Relaxed structures: Fm-3m PtSn2(111) on Cmcm NbB(010)

3 cells of PtSn2(111) on 5 of NbB(010), with [10-1] along [101]; the film is strained by +0.9% and −4.6% in the plane and +2.7% along its normal. The learned potential PET-MAD placed the film on the substrate, for up to three pairs of terminations. DFT then relaxed up to 6 Å on each side of the interface, with the rest of the substrate held and the rest of the film rigid, and the same atoms of each slab alone.

The interface (30 B, 30 Nb, 12 Pt and 24 Sn atoms), relaxed in r2SCAN+rVV10:
96
Lattice="3.1642 3.2922 0 -9.4926 6.5845 0 0 0 40.32" pbc="T T F"
Nb -2.376 3.291 6.78
Nb 0.788 3.291 6.78
Nb -8.705 6.583 6.78
Nb -5.54 6.583 6.78
Nb -2.376 6.583 6.78
B -0.794 1.641 7.517
B -3.958 4.934 7.517
B -0.794 4.934 7.517
B -7.122 8.226 7.517
B -3.958 8.226 7.517
B 0.789 1.645 8.502
B -5.539 4.937 8.502
B -2.375 4.937 8.502
B 0.789 4.937 8.502
B -5.539 8.229 8.502
Nb -3.954 3.29 9.261
Nb -0.79 3.29 9.261
Nb 2.374 3.29 9.261
Nb -7.119 6.582 9.261
Nb -3.954 6.582 9.261
Nb -2.373 1.647 11.078
Nb 0.791 1.647 11.078
Nb -5.537 4.939 11.078
Nb -2.373 4.939 11.078
Nb -5.537 8.231 11.078
B -3.955 3.292 11.832
B -0.791 3.292 11.832
B 2.373 3.292 11.832
B -7.119 6.584 11.832
B -3.955 6.584 11.832
B -2.373 3.292 12.858
B 0.791 3.292 12.858
B -8.702 6.584 12.858
B -5.537 6.584 12.858
B -2.373 6.584 12.858
Nb -0.79 1.645 13.607
Nb -7.118 4.941 13.604
Nb -3.96 4.933 13.6
Nb -0.795 4.933 13.601
Nb -7.115 8.232 13.608
Nb -2.388 6.566 15.438
Nb -2.396 3.275 15.455
Nb 0.795 3.288 15.45
Nb -8.68 6.591 15.464
Nb -5.533 6.585 15.458
B -0.797 1.657 16.214
B -3.968 4.92 16.221
B -0.807 4.904 16.227
B -7.098 8.244 16.237
B -3.948 8.215 16.262
B 0.808 1.66 17.135
B -2.396 4.899 17.13
B -5.526 4.938 17.178
B 0.766 4.918 17.213
B -5.517 8.241 17.186
Nb -0.818 3.238 18.021
Nb -4.091 3.26 17.959
Nb 2.404 3.345 17.975
Nb -7.073 6.585 18.013
Nb -3.863 6.543 18.055
Sn 0.974 1.756 19.74
Sn -2.725 4.005 20.172
Sn -4.113 8.173 20.331
Pt -2.135 6.428 21.098
Pt -1.108 2.092 21.278
Pt -6.541 7.294 21.31
Sn -0.34 4.54 22.08
Sn -4.626 5.576 22.143
Sn -9.129 6.556 22.192
Sn -2.206 6.34 23.931
Sn -1.17 2.019 24.013
Sn -6.522 7.385 24.024
Pt -0.469 4.513 25.005
Pt -4.696 5.584 24.987
Pt -8.962 6.673 25.024
Sn 1.266 2.636 25.98
Sn -2.953 3.733 25.98
Sn -4.008 8.123 25.98
Sn -0.49 4.528 27.827
Sn -4.709 5.625 27.827
Sn -8.928 6.723 27.827
Pt 1.267 2.667 28.818
Pt -2.952 3.765 28.818
Pt -4.006 8.154 28.818
Sn -1.195 1.91 29.789
Sn -2.249 6.299 29.789
Sn -6.468 7.397 29.789
Sn 1.269 2.72 31.683
Sn -2.95 3.817 31.683
Sn -4.005 8.207 31.683
Pt -1.195 1.935 32.515
Pt -2.25 6.325 32.515
Pt -6.469 7.422 32.515
Sn -0.498 4.466 33.664
Sn -4.717 5.564 33.664
Sn -8.936 6.661 33.664

The strained slab of Fm-3m PtSn2(111) alone (12 Pt and 24 Sn atoms), relaxed in r2SCAN+rVV10:
36
Lattice="3.1642 3.2922 0 -9.4926 6.5845 0 0 0 26.88" pbc="T T F"
Sn 1.246 2.625 6.714
Sn -2.973 3.723 6.714
Sn -4.027 8.113 6.714
Pt -1.198 1.873 7.851
Pt -2.253 6.262 7.851
Pt -6.472 7.36 7.851
Sn -0.498 4.389 8.645
Sn -4.717 5.486 8.645
Sn -8.936 6.584 8.645
Sn -1.209 1.902 10.568
Sn -2.264 6.292 10.568
Sn -6.483 7.389 10.568
Pt -0.508 4.44 11.523
Pt -4.727 5.537 11.523
Pt -8.946 6.635 11.523
Sn 1.252 2.58 12.508
Sn -2.967 3.677 12.508
Sn -4.022 8.067 12.508
Sn -0.504 4.472 14.354
Sn -4.723 5.569 14.354
Sn -8.942 6.667 14.354
Pt 1.254 2.611 15.346
Pt -2.965 3.709 15.346
Pt -4.02 8.098 15.346
Sn -1.208 1.854 16.316
Sn -2.263 6.243 16.316
Sn -6.482 7.341 16.316
Sn 1.255 2.663 18.21
Sn -2.964 3.761 18.21
Sn -4.019 8.151 18.21
Pt -1.209 1.879 19.043
Pt -2.264 6.269 19.043
Pt -6.483 7.366 19.043
Sn -0.512 4.41 20.192
Sn -4.731 5.508 20.192
Sn -8.95 6.605 20.192
